Relaxed point defects in AlGaN2 (I-42d)

Each is one defect in a periodic cell, named by the atoms that it adds and removes. Nearby atoms may have rearranged, and its site needn't be the most stable one. Unless it was free, the lattice is the bulk crystal's, which may come from another functional.

N in place of one Al atom (Al19Ga20N41, charge +1, atomic moments summing to 0.8 μB), loosely relaxed in r2SCAN:
80
Lattice="-8.8632 4.4316 0 -4.4316 -8.8632 0 4.4316 0 8.871" pbc="T T T"
Ga -6.602 -6.695 0.05
Ga -2.243 -2.208 0.03
Al -4.458 0.02 0.005
Ga -6.707 2.258 0.051
N -12.377 -3.45 0.833
N -9.917 -5.537 1.093
N -5.479 -5.544 1.098
N -7.814 -3.329 1.099
N -3.413 -3.339 1.12
N -9.95 -1.129 1.089
N -5.491 -1.102 1.108
N -7.847 1.113 1.112
N -3.383 1.105 1.109
N -1.174 -1.207 1.226
Al -4.492 -6.703 2.168
Ga -11.133 -4.486 2.159
Ga -2.247 -4.451 2.215
Ga -6.647 -4.428 2.212
Al -8.883 -2.228 2.194
Al -4.439 -2.21 2.225
Al -0.039 -2.234 2.24
Ga -6.66 0.002 2.212
Ga -2.235 -0.015 2.238
Al -4.433 2.214 2.214
N -3.351 -5.675 3.286
N -7.76 -5.596 3.316
N -10.032 -3.286 3.264
N -5.538 -3.278 3.325
N -1.139 -3.302 3.348
N -7.775 -1.173 3.308
N 1.08 -1.16 3.322
N -5.554 1.18 3.319
N -1.118 1.163 3.346
N -3.357 -1.156 3.366
Al -2.23 -6.679 4.429
Al -6.662 -6.634 4.445
Ga -4.44 -4.462 4.422
Ga -8.883 -4.429 4.393
Ga -0.009 -4.447 4.437
Al -6.64 -2.202 4.405
Al -2.23 -2.22 4.444
Al -6.662 2.225 4.424
Ga -4.448 0.032 4.453
Ga -0.002 0.002 4.464
N -3.267 -3.36 5.54
N -7.7 -3.316 5.496
N -5.608 -1.099 5.542
N -7.712 1.12 5.533
N -5.604 3.339 5.531
N -3.233 -7.766 5.609
N -1.169 -5.585 5.552
N -5.621 -5.542 5.58
N -1.19 -1.09 5.558
N -3.295 1.172 5.596
Al -6.638 -4.358 6.628
Ga -8.802 -2.202 6.626
Ga -4.414 -2.208 6.628
Al -6.646 0.029 6.638
Ga -4.434 -6.649 6.677
Al -2.207 -4.453 6.655
Ga -0.012 -2.203 6.652
Al -2.241 0.025 6.667
Al 2.256 -0.045 6.698
Ga -4.49 2.273 6.694
N 1.113 -5.458 7.742
N -5.506 -3.384 7.743
N -3.274 -5.535 7.781
N -1.112 -3.382 7.753
N -3.337 -1.043 7.761
N 1.092 -1.03 7.775
N -5.555 1.075 7.77
N -1.167 1.103 7.786
N -0.847 -7.94 7.88
N -3.456 3.655 7.88
N -8.71 -4.271 8.689
Ga -6.633 -2.208 8.793
Al -4.406 -4.447 8.861
Al -0.006 -4.426 8.863
Ga -2.22 -2.212 8.865
Al -4.454 0.002 8.865

N in place of one Al atom (Al19Ga20N41, charge -1, atomic moments summing to 0.7 μB), loosely relaxed in r2SCAN:
80
Lattice="-8.8632 4.4316 0 -4.4316 -8.8632 0 4.4316 0 8.871" pbc="T T T"
Al -8.846 -4.428 0.007
Ga -6.647 -2.223 0.003
Ga -2.216 -2.178 0.045
Al -8.856 0.014 0.007
Al -4.436 -0.004 0.006
Ga -6.623 2.206 0.086
N -12.169 -3.487 0.941
N -9.866 -5.553 1.134
N -5.496 -5.575 1.086
N -7.805 -3.329 1.123
N -3.425 -3.349 1.115
N -9.899 -1.104 1.114
N -5.488 -1.114 1.116
N -7.808 1.093 1.137
N -3.409 1.095 1.124
N -1.138 -1.204 1.206
Al -4.467 -6.752 2.115
Ga -11.068 -4.51 2.22
Ga -6.637 -4.455 2.217
Ga -2.235 -4.439 2.21
Al -8.864 -2.226 2.224
Al -4.435 -2.219 2.23
Al -0.043 -2.22 2.214
Ga -6.643 -0.011 2.242
Ga -2.216 -0.047 2.182
Al -4.411 2.193 2.243
N -3.346 -5.681 3.254
N -7.754 -5.601 3.34
N -9.991 -3.287 3.31
N -5.545 -3.28 3.33
N -1.122 -3.301 3.347
N -7.755 -1.181 3.336
N -1.133 1.154 3.307
N -7.765 3.239 3.34
N -3.367 -1.157 3.369
N -5.545 1.172 3.351
Al -2.234 -6.673 4.429
Al -6.645 -6.642 4.443
Ga -4.433 -4.475 4.403
Ga -0.016 -4.452 4.446
Ga -8.864 -4.432 4.447
Al -6.646 -2.221 4.444
Al -2.229 -2.225 4.422
Ga -0.033 -0.012 4.414
Ga -4.432 0.027 4.477
Al -6.653 2.213 4.458
N -3.325 -7.768 5.509
N -1.18 -5.553 5.523
N -3.266 -3.354 5.516
N -7.696 -3.323 5.541
N -1.199 -1.108 5.543
N -5.612 -5.529 5.556
N -5.603 -1.104 5.561
N -7.707 1.102 5.551
N -3.278 1.174 5.611
N -5.608 3.338 5.565
Al -2.226 -4.465 6.642
Ga -4.391 -2.21 6.628
Ga -0.027 -6.703 6.706
Ga -4.435 -6.643 6.658
Al -6.615 -4.357 6.671
Ga -0.023 -2.222 6.655
Al -6.65 0.014 6.667
Al -2.219 0.019 6.666
Al 2.165 0.011 6.658
Ga -4.461 2.313 6.752
N -1.298 -7.706 7.639
N -3.356 -5.464 7.761
N 1.109 -5.475 7.762
N -5.463 -3.351 7.754
N -1.13 -3.4 7.754
N 1.067 -1.065 7.757
N -3.316 -1.04 7.766
N -5.539 1.067 7.781
N -1.125 1.066 7.78
N -3.237 3.506 7.925
N -8.051 -4.019 8.447
Ga -6.589 -2.185 8.812
Ga -2.248 -6.685 8.852
Al -0.016 -4.448 8.866

N in place of one Al atom (Al19Ga20N41, charge -3, atomic moments summing to 0.7 μB), loosely relaxed in r2SCAN:
80
Lattice="-8.8632 4.4316 0 -4.4316 -8.8632 0 4.4316 0 8.871" pbc="T T T"
Ga -6.7 -6.595 0.045
Al -8.898 -4.418 0.011
Al -4.443 -4.446 0.012
Ga -11.112 -2.24 0.042
Ga -6.652 -2.212 0.003
Ga -2.177 -2.161 0.012
Al -8.852 0.031 0.007
Al -4.412 -0.025 0.003
Ga -6.621 2.207 0.01
N -9.892 -5.541 1.145
N -5.503 -5.526 1.142
N -3.411 -3.351 1.108
N -7.824 -3.313 1.119
N -9.876 -1.076 1.111
N -5.478 -1.124 1.117
N -7.788 1.097 1.133
N -3.391 1.1 1.128
N -3.279 -7.633 1.241
N -1.195 -1.266 1.306
Al -4.417 -6.658 2.225
Ga -11.121 -4.415 2.196
Ga -6.655 -4.421 2.242
Ga -2.21 -4.426 2.211
Al -8.877 -2.207 2.23
Al -4.419 -2.228 2.219
Al -0.007 -2.221 2.221
Ga -6.641 -0.017 2.223
Ga -2.191 -0.02 2.218
Al -4.43 2.209 2.241
N -7.75 -5.598 3.343
N -5.549 -3.249 3.341
N -7.746 -1.176 3.346
N -5.544 1.148 3.328
N -1.122 1.177 3.336
N -7.752 3.24 3.33
N -3.318 -5.568 3.351
N -9.946 -3.259 3.354
N -1.094 -3.299 3.365
N -3.367 -1.179 3.356
Al -2.225 -6.663 4.439
Ga -8.865 -4.429 4.448
Ga -4.413 -4.42 4.434
Ga -0.004 -4.44 4.448
Al -2.217 -2.216 4.418
Ga -0.006 -0.012 4.411
Al -6.646 2.208 4.424
Al -6.65 -2.221 4.461
Ga -4.432 -0.006 4.454
Al -2.217 2.214 4.463
N -3.277 -7.8 5.52
N -5.554 -5.524 5.506
N -1.18 -5.522 5.536
N -1.181 -1.116 5.532
N -7.695 1.104 5.548
N -3.278 1.09 5.535
N -5.597 3.299 5.482
N -7.696 -3.322 5.573
N -3.264 -3.3 5.558
N -5.618 -1.103 5.567
Ga -4.43 -6.671 6.645
Ga -0.028 -2.228 6.648
Ga 0.017 -6.599 6.658
Al -6.629 -4.451 6.679
Al -2.236 -4.438 6.656
Ga -4.434 -2.2 6.669
Al 2.248 -0.081 6.686
Al -6.635 0.027 6.68
Al -2.21 0.021 6.651
Ga -4.421 2.304 6.717
N -1.335 -7.562 7.591
N -3.053 3.173 7.607
N 1.12 -5.459 7.772
N -3.374 -5.446 7.766
N -5.536 -3.352 7.771
N -1.131 -3.4 7.77
N 1.056 -1.095 7.758
N -3.316 -1.033 7.768
N -1.055 0.996 7.767
N -5.53 1.061 7.769
N 3.698 0.036 8.015

Ga in place of one N atom (Al20Ga21N39, charge +2, atomic moments summing to 1.4 μB), loosely relaxed in r2SCAN:
80
Lattice="-8.8632 4.4316 0 -4.4316 -8.8632 0 4.4316 0 8.871" pbc="T T T"
Al -8.835 -4.421 0.001
Ga -6.607 2.211 0.015
Ga -12.074 -3.431 0.993
N -9.826 -5.588 1.112
N -5.544 -5.513 1.084
N -3.423 -3.358 1.118
N -7.829 -3.296 1.105
N -1.125 -1.197 1.115
N -5.478 -1.111 1.107
N -9.835 -1.015 1.123
N -7.769 1.139 1.116
N -3.359 1.075 1.098
Ga -6.704 -4.38 2.226
Ga -2.214 -4.408 2.214
Al -8.845 -2.192 2.226
Al -4.447 -2.222 2.221
Ga -6.629 -0.002 2.223
Ga -2.239 -0.038 2.214
Al -8.853 2.194 2.218
Al -4.37 2.157 2.232
Al -4.692 -6.437 2.404
Ga -10.818 -4.665 2.477
N -7.743 -5.603 3.341
N -3.326 -5.605 3.311
N -5.553 -3.269 3.331
N -1.106 -3.269 3.325
N -7.742 -1.156 3.334
N -3.331 -1.184 3.329
N -1.156 1.142 3.346
N -5.517 1.161 3.336
N -9.9 -3.26 3.392
N -7.755 3.211 3.378
Al -2.215 -6.653 4.44
Ga -0.005 -4.436 4.431
Al -6.644 -2.203 4.443
Al -2.206 -2.22 4.423
Ga -4.418 -0.017 4.433
Ga -0.013 -0.015 4.432
Ga -8.803 -4.439 4.503
Ga -4.449 -4.398 4.467
Al -6.637 2.163 4.464
Al -2.243 2.215 4.482
N -3.301 -7.749 5.503
N -1.174 -5.539 5.537
N -3.251 -3.331 5.527
N -5.587 -1.102 5.545
N -1.173 -1.111 5.535
N -7.714 1.106 5.54
N -5.594 3.315 5.549
N -5.606 -5.534 5.552
N -7.675 -3.306 5.577
N -3.263 1.098 5.56
Ga -4.433 -6.643 6.65
Ga -0.008 -6.64 6.641
Al -2.216 -4.437 6.647
Ga -4.371 -2.187 6.609
Ga -0.023 -2.229 6.64
Al -6.644 0.033 6.603
Al 2.14 -0.011 6.583
Ga -4.436 2.181 6.628
Al -6.631 -4.403 6.664
Al -2.194 -0.002 6.654
N -1.194 -7.806 7.683
N -3.331 -5.477 7.749
N 1.094 -5.419 7.708
N -5.485 -3.363 7.736
N 1.097 -1.065 7.745
N -1.125 -3.381 7.756
N -3.309 -1.034 7.759
N -5.538 1.048 7.758
N -1.097 1.054 7.757
N -3.313 3.403 7.787
Al 4.09 -0.247 8.64
Ga -6.396 -1.924 8.651
Ga -2.255 -6.653 8.851
Al -0.027 -4.428 8.857
Ga 2.132 -2.292 8.856
Ga -2.212 -2.206 8.868
Al -0.002 -0.012 8.865
Al -4.361 0.064 8.864

Ga in place of one N atom (Al20Ga21N39, charge +4), loosely relaxed in r2SCAN:
80
Lattice="-8.8632 4.4316 0 -4.4316 -8.8632 0 4.4316 0 8.871" pbc="T T T"
N -9.855 -5.589 1.077
N -5.53 -5.49 1.084
N -7.841 -3.302 1.102
N -3.382 -3.325 1.116
N -9.924 -1.102 1.128
N -5.475 -1.117 1.104
N -0.995 -1.077 1.145
N -7.797 1.088 1.106
N -3.377 1.09 1.084
Ga 0.281 0.277 1.984
Ga -6.717 -4.369 2.223
Ga -2.213 -4.408 2.222
Al -8.836 -2.184 2.225
Al -4.458 -2.233 2.217
Ga -6.627 -0.026 2.218
Ga -2.371 -0.041 2.215
Al -8.86 2.08 2.225
Al -4.393 2.16 2.22
Al -4.652 -6.256 2.444
Ga -10.686 -4.578 2.378
N -7.747 -5.615 3.324
N -5.552 -3.276 3.331
N -1.113 -3.274 3.345
N -7.745 -1.157 3.333
N -3.346 -1.2 3.338
N 1.075 -1.115 3.28
N -1.068 1.125 3.278
N -5.542 1.169 3.321
N -3.299 -5.54 3.373
N -9.912 -3.235 3.379
Al -6.648 -2.21 4.441
Al -2.22 -2.227 4.449
Ga -8.858 -0.015 4.446
Ga -4.455 -0.026 4.436
Al -2.209 -6.626 4.46
Ga -8.802 -4.445 4.502
Ga -4.438 -4.362 4.504
Al -6.632 2.184 4.452
Al -2.246 2.221 4.474
Ga -0.018 -0.01 4.604
N -3.273 -7.734 5.54
N -5.589 -5.55 5.529
N -7.704 1.116 5.538
N -3.254 1.067 5.517
N -5.602 3.322 5.539
N -1.159 -5.533 5.552
N -7.678 -3.319 5.568
N -3.261 -3.31 5.574
N -5.606 -1.11 5.556
N -1.178 -1.129 5.566
Al -6.632 -4.44 6.639
Ga -8.861 -2.206 6.631
Ga -4.413 -2.191 6.647
Al -6.654 0.006 6.634
Al 2.175 0 6.613
Ga -4.438 2.139 6.592
Ga -4.435 -6.634 6.672
Al -2.206 -4.43 6.661
Ga -0.005 -2.238 6.664
Al -2.223 -0.015 6.671
N -1.141 -7.796 7.715
N -3.295 3.319 7.705
N -3.315 -5.483 7.757
N 1.092 -5.488 7.775
N -5.547 -3.402 7.773
N -1.107 -3.378 7.765
N -3.331 -1.049 7.772
N 1.118 -1.048 7.759
N -5.542 1.047 7.766
N -1.105 1.043 7.751
Al -4.631 4.198 8.518
Ga -6.497 -2.078 8.727
Ga 2.149 -2.277 8.822
Ga -2.231 -6.648 8.861
Al -4.398 -4.431 8.853
Al -0.013 -4.412 8.862
Ga -2.214 -2.211 8.866
Al -4.414 0.003 8.865
Al -0.016 -0.014 8.855
Ga -2.205 2.177 8.863

Ga in place of one N atom (Al20Ga21N39, charge -2), loosely relaxed in r2SCAN:
80
Lattice="-8.8632 4.4316 0 -4.4316 -8.8632 0 4.4316 0 8.871" pbc="T T T"
Ga -6.628 -6.671 0.001
Al -4.459 -4.474 0.009
Ga -6.609 2.259 0.001
Ga -3.405 -7.754 1.1
N -9.768 -5.627 1.1
N -5.609 -5.45 1.137
N -3.436 -3.37 1.115
N -7.845 -3.275 1.11
N -1.133 -1.237 1.066
N -5.473 -1.114 1.106
N -9.811 -0.984 1.121
N -7.753 1.144 1.097
N -3.344 1.059 1.102
Ga -2.236 -4.455 2.215
Ga -6.725 -4.37 2.247
Al -8.889 -2.189 2.223
Al -4.439 -2.234 2.217
Ga -6.637 0.004 2.213
Ga -2.162 -0.021 2.189
Al -8.841 2.217 2.191
Al -4.359 2.167 2.228
Ga -10.933 -4.542 2.317
Al -4.593 -6.49 2.376
N -1.098 -3.269 3.307
N -7.743 -1.152 3.332
N -3.309 -1.196 3.3
N -5.504 1.144 3.326
N -7.76 -5.595 3.373
N -3.36 -5.495 3.433
N -9.87 -3.255 3.428
N -5.566 -3.236 3.352
N -1.218 1.168 3.414
N -7.753 3.168 3.389
Al -2.228 -6.647 4.415
Ga -0.012 -4.433 4.429
Al -2.187 -2.218 4.407
Ga -4.401 -0.038 4.405
Ga 0.007 0 4.371
Al -6.634 2.169 4.437
Ga -8.832 -4.425 4.51
Ga -4.452 -4.364 4.507
Al -6.66 -2.197 4.46
Al -2.253 2.225 4.504
N -3.297 -7.76 5.495
N -1.171 -5.538 5.541
N -3.221 -3.283 5.543
N -5.579 -1.096 5.533
N -1.159 -1.11 5.523
N -7.699 1.098 5.53
N -3.279 1.058 5.541
N -5.606 3.29 5.539
N -5.609 -5.522 5.573
N -7.667 -3.308 5.596
Ga -4.416 -6.644 6.644
Al -2.212 -4.433 6.645
Ga -4.369 -2.173 6.628
Ga -0.019 -2.24 6.627
Al -6.648 0.01 6.618
Al -2.182 0.001 6.64
Al 2.146 -0.031 6.582
Ga -4.448 2.147 6.609
Ga -0.007 -6.654 6.682
Al -6.64 -4.404 6.714
N -1.217 -7.843 7.649
N -3.307 -5.484 7.749
N 1.085 -5.391 7.68
N -5.413 -3.361 7.679
N 1.082 -1.083 7.737
N -5.547 1.028 7.746
N -3.334 3.275 7.659
N -1.122 -3.383 7.762
N -3.289 -1.014 7.762
N -1.081 1.044 7.75
Al -4.583 4.263 8.699
Ga -6.512 -2.085 8.768
Al -4.415 -4.419 8.868
Ga 2.142 -2.299 8.853
Ga -2.218 -2.212 8.87
Al 0.013 -0.01 8.863
Al -4.376 0.06 8.864

Ga in place of one N atom (Al20Ga21N39, charge -4), loosely relaxed in r2SCAN:
80
Lattice="-8.8632 4.4316 0 -4.4316 -8.8632 0 4.4316 0 8.871" pbc="T T T"
Ga -6.654 -6.67 0.023
Al -4.465 -4.487 -0.001
Ga -6.652 -2.211 0.002
Al -8.835 0.045 0.004
Al -4.433 0.002 0.01
N -9.716 -5.701 0.932
N -5.579 -5.481 1.13
N -3.454 -3.381 1.117
N -7.843 -3.285 1.112
N -1.173 -1.247 1.065
N -5.478 -1.118 1.106
N -9.84 -1.002 1.107
N -7.777 1.138 1.1
N -3.375 1.072 1.143
Ga -12.103 -3.52 1.313
Ga -2.266 -4.503 2.222
Ga -6.695 -4.388 2.246
Al -8.88 -2.152 2.23
Al -4.448 -2.233 2.226
Al -0.045 -2.239 2.204
Ga -6.628 0.012 2.221
Ga -2.183 -0.023 2.206
Al -4.441 2.25 2.283
Al -4.589 -6.547 2.376
Ga -10.728 -4.757 2.545
N -1.152 -3.327 3.308
N -3.315 -1.212 3.317
N -7.718 -1.123 3.328
N -5.501 1.087 3.339
N -7.678 -5.593 3.366
N -3.41 -5.497 3.448
N -5.573 -3.226 3.356
N -1.242 1.153 3.437
N -9.814 -3.035 3.499
N 0.898 -1.349 3.471
Al -2.238 -6.606 4.438
Ga -8.962 -4.496 4.391
Ga -0.006 -4.433 4.431
Al -2.193 -2.238 4.414
Ga -4.423 -0.06 4.421
Ga -0.036 -0.015 4.396
Al -6.601 2.257 4.375
Ga -4.485 -4.371 4.516
Al -6.694 -2.213 4.463
Al -2.253 2.224 4.516
N -3.3 -7.762 5.519
N -7.675 1.105 5.529
N -5.618 -5.534 5.601
N -1.174 -5.505 5.578
N -7.706 -3.346 5.572
N -3.245 -3.29 5.559
N -5.601 -1.12 5.551
N -1.204 -1.132 5.563
N -3.301 1.057 5.56
N -5.631 3.286 5.638
Ga -4.406 -2.19 6.648
Ga -0.01 -2.239 6.617
Al -6.665 -0.006 6.628
Al 2.151 -0.024 6.63
Ga -4.476 2.154 6.643
Ga -0.023 -6.674 6.661
Ga -4.427 -6.647 6.671
Al -6.673 -4.415 6.704
Al -2.208 -4.419 6.659
Al -2.212 -0.018 6.655
N -1.206 -7.835 7.702
N -3.285 -5.483 7.739
N 1.081 -5.433 7.7
N -5.451 -3.371 7.682
N -1.1 1.011 7.742
N -3.353 3.278 7.669
N -1.118 -3.376 7.773
N 1.058 -1.077 7.754
N -3.32 -1.029 7.776
N -5.567 1.004 7.761
Al -4.423 -4.425 8.841
Ga 2.124 -2.301 8.848
Ga -6.591 -2.164 8.831
Al 4.298 -0.153 8.754
Ga -2.197 2.26 8.854

Ga in place of one N atom (Al20Ga21N39, charge +3, atomic moments summing to 0.7 μB), loosely relaxed in r2SCAN:
80
Lattice="-8.8632 4.4316 0 -4.4316 -8.8632 0 4.4316 0 8.871" pbc="T T T"
Al -8.775 -4.436 0.029
Ga -6.646 -2.194 0.012
Al -4.429 -0.01 0.007
Al -8.812 0.055 0.014
Ga -6.595 2.132 0.045
Ga -11.57 -3.947 0.395
N -9.853 -5.567 1.115
N -5.494 -5.545 1.082
N -7.805 -3.303 1.127
N -3.422 -3.346 1.126
N -1.113 -1.164 1.135
N -5.481 -1.1 1.118
N -9.874 -1.031 1.141
N -7.792 1.13 1.14
N -3.374 1.094 1.107
Ga -6.655 -4.41 2.235
Ga -2.223 -4.39 2.249
Al -8.849 -2.204 2.234
Al -4.449 -2.21 2.233
Al -0.002 -2.226 2.242
Ga -6.634 -0.007 2.246
Ga -2.248 -0.013 2.229
Al -4.533 -6.529 2.3
Al -4.383 2.174 2.252
Ga -10.923 -4.611 2.515
N -7.74 -5.597 3.339
N -3.314 -5.601 3.315
N -5.546 -3.264 3.338
N -1.12 -3.254 3.344
N -7.756 -1.155 3.341
N -3.331 -1.169 3.339
N -5.527 1.168 3.35
N -1.101 1.151 3.299
N -9.929 -3.257 3.383
N 1.088 -1.219 3.405
Al -6.637 -6.647 4.439
Al -2.219 -6.636 4.448
Ga -4.44 -4.413 4.445
Ga -0.01 -4.424 4.437
Al -6.645 -2.198 4.438
Al -2.225 -2.212 4.447
Ga -4.422 -0.013 4.44
Ga -0.03 -0.008 4.444
Ga -8.808 -4.434 4.482
Al -6.643 2.176 4.472
N -3.307 -7.739 5.507
N -5.598 -5.538 5.549
N -1.181 -5.525 5.542
N -1.184 -1.103 5.549
N -7.72 1.125 5.54
N -7.686 -3.296 5.571
N -3.289 -3.323 5.56
N -5.598 -1.101 5.565
N -3.245 1.113 5.554
N -5.585 3.329 5.563
Ga -0.019 -6.625 6.634
Al -6.628 -4.41 6.596
Ga -4.402 -2.178 6.645
Ga -0.025 -2.218 6.646
Al 2.13 0.006 6.577
Al -6.652 0.06 6.595
Ga -4.445 2.163 6.6
Ga -4.433 -6.642 6.655
Al -2.221 -4.424 6.653
Al -2.206 -0.007 6.662
N -1.195 -7.785 7.691
N 1.05 -5.358 7.677
N -3.328 -5.477 7.754
N -1.141 -3.357 7.761
N 1.109 -1.052 7.755
N -3.333 -1.033 7.779
N -1.098 1.045 7.761
N -5.533 1.064 7.768
N -5.588 -3.397 7.859
N -3.289 3.459 7.851
Al 3.993 -0.277 8.599
Ga -6.545 -1.796 8.712
Ga -2.252 -6.643 8.87
Al -0.053 -4.395 8.86
Ga 2.125 -2.286 8.87

Ga in place of one N atom (Al20Ga21N39, charge +1, atomic moments summing to 2 μB), loosely relaxed in r2SCAN:
80
Lattice="-8.8632 4.4316 0 -4.4316 -8.8632 0 4.4316 0 8.871" pbc="T T T"
Ga -3.357 -7.762 1.105
N -9.825 -5.595 1.1
N -5.557 -5.488 1.112
N -3.416 -3.355 1.116
N -7.838 -3.293 1.103
N -1.102 -1.184 1.094
N -5.477 -1.112 1.105
N -9.853 -1.031 1.118
N -7.773 1.134 1.106
N -3.356 1.076 1.099
Ga -6.712 -4.376 2.233
Ga -2.221 -4.415 2.221
Al -8.858 -2.193 2.223
Al -4.442 -2.223 2.218
Ga -6.634 -0.003 2.216
Ga -2.212 -0.021 2.207
Al -8.849 2.202 2.206
Al -4.375 2.163 2.226
Al -4.657 -6.414 2.443
Ga -10.85 -4.631 2.413
N -7.756 -5.598 3.348
N -5.557 -3.255 3.337
N -1.097 -3.264 3.317
N -7.747 -1.156 3.329
N -3.318 -1.187 3.313
N -5.52 1.155 3.328
N -3.331 -5.531 3.385
N -9.911 -3.256 3.385
N -1.173 1.157 3.377
N -7.753 3.214 3.365
Al -2.22 -6.64 4.439
Ga -0.005 -4.432 4.429
Al -6.653 -2.202 4.444
Al -2.197 -2.216 4.419
Ga -4.419 -0.03 4.417
Ga -0.007 -0.007 4.425
Ga -8.825 -4.436 4.498
Ga -4.445 -4.371 4.491
Al -6.639 2.169 4.452
Al -2.254 2.215 4.488
N -3.287 -7.753 5.508
N -5.6 -5.533 5.549
N -1.166 -5.536 5.541
N -3.237 -3.305 5.543
N -5.59 -1.104 5.541
N -1.162 -1.113 5.533
N -7.707 1.102 5.538
N -3.273 1.069 5.542
N -5.601 3.306 5.544
N -7.679 -3.312 5.574
Ga -4.425 -6.646 6.646
Ga -0.007 -6.645 6.646
Al -2.21 -4.433 6.649
Ga -4.374 -2.182 6.617
Ga -0.016 -2.23 6.641
Al -6.648 0.02 6.615
Al -2.193 -0.006 6.647
Al 2.154 -0.017 6.596
Ga -4.442 2.148 6.607
Al -6.637 -4.424 6.662
N -1.175 -7.822 7.69
N -3.317 -5.484 7.75
N 1.095 -5.434 7.716
N -5.47 -3.374 7.71
N 1.098 -1.069 7.747
N -3.316 3.315 7.698
N -1.118 -3.383 7.76
N -3.307 -1.031 7.763
N -5.547 1.036 7.757
N -1.089 1.045 7.751
Al -4.654 4.191 8.633
Ga -6.432 -2.01 8.677
Ga -2.228 -6.658 8.863
Al -4.406 -4.426 8.862
Al -0.024 -4.437 8.87
Ga 2.148 -2.282 8.858
Ga -2.213 -2.208 8.868
Al 0.005 -0.012 8.863
Al -4.378 0.051 8.865
Ga -2.182 2.213 8.864

Ga in place of one N atom (Al20Ga21N39, charge -1, atomic moments summing to 0.6 μB), relaxed in r2SCAN:
80
Lattice="-8.8632 4.4316 0 -4.4316 -8.8632 0 4.4316 0 8.871" pbc="T T T"
Ga -6.602 2.25 0.006
N -9.77 -5.628 1.102
N -5.604 -5.457 1.113
N -3.435 -3.368 1.115
Ga -12.172 -3.33 1.1
N -7.844 -3.278 1.106
N -1.137 -1.235 1.088
N -5.475 -1.113 1.107
N -9.809 -0.981 1.121
N -7.752 1.145 1.101
N -3.346 1.059 1.101
Ga -6.723 -4.368 2.238
Ga -2.231 -4.448 2.21
Al -8.881 -2.189 2.224
Al -4.443 -2.231 2.22
Ga -6.633 0.004 2.219
Ga -2.19 -0.034 2.203
Al -8.842 2.206 2.205
Al -4.358 2.163 2.231
Al -4.666 -6.501 2.349
Ga -10.898 -4.582 2.347
N -1.105 -3.275 3.31
N -5.561 -3.25 3.345
N -7.741 -1.153 3.333
N -3.32 -1.192 3.315
N -5.503 1.147 3.33
N -7.751 -5.596 3.363
N -3.363 -5.561 3.368
N -9.875 -3.262 3.422
N -1.209 1.153 3.402
N -7.747 3.167 3.394
Al -2.225 -6.659 4.419
Ga -0.008 -4.433 4.43
Al -2.195 -2.225 4.41
Ga -4.405 -0.024 4.424
Ga 0.002 -0.018 4.388
Al -6.627 2.167 4.449
Ga -8.823 -4.427 4.507
Ga -4.449 -4.396 4.478
Al -6.651 -2.198 4.455
Al -2.25 2.223 4.499
N -3.301 -7.763 5.498
N -1.178 -5.539 5.533
N -3.233 -3.312 5.524
N -5.577 -1.097 5.536
N -1.167 -1.115 5.526
N -7.7 1.099 5.533
N -5.596 3.299 5.545
N -5.61 -5.527 5.568
N -7.667 -3.304 5.591
N -3.274 1.083 5.56
Ga -4.422 -6.645 6.643
Al -2.217 -4.436 6.641
Ga -4.369 -2.186 6.617
Ga -0.02 -2.241 6.628
Al -6.639 0.019 6.615
Al -2.184 0.001 6.644
Al 2.151 -0.026 6.584
Ga -4.436 2.184 6.638
Ga -0.004 -6.64 6.664
Al -6.631 -4.398 6.698
N -1.21 -7.825 7.657
N -3.319 -5.482 7.746
N 1.092 -5.389 7.679
N -5.429 -3.355 7.688
N 1.086 -1.079 7.737
N -5.537 1.04 7.75
N -3.33 3.346 7.725
N -1.128 -3.382 7.757
N -3.294 -1.021 7.755
N -1.086 1.048 7.753
Ga -6.483 -2.039 8.748
Al 4.202 -0.156 8.725
Ga -2.223 -6.661 8.86
Al -0.029 -4.458 8.864
Al -4.419 -4.416 8.868
Ga 2.141 -2.299 8.852
Ga -2.219 -2.208 8.867
Al 0.009 -0.013 8.862
Al -4.368 0.062 8.862
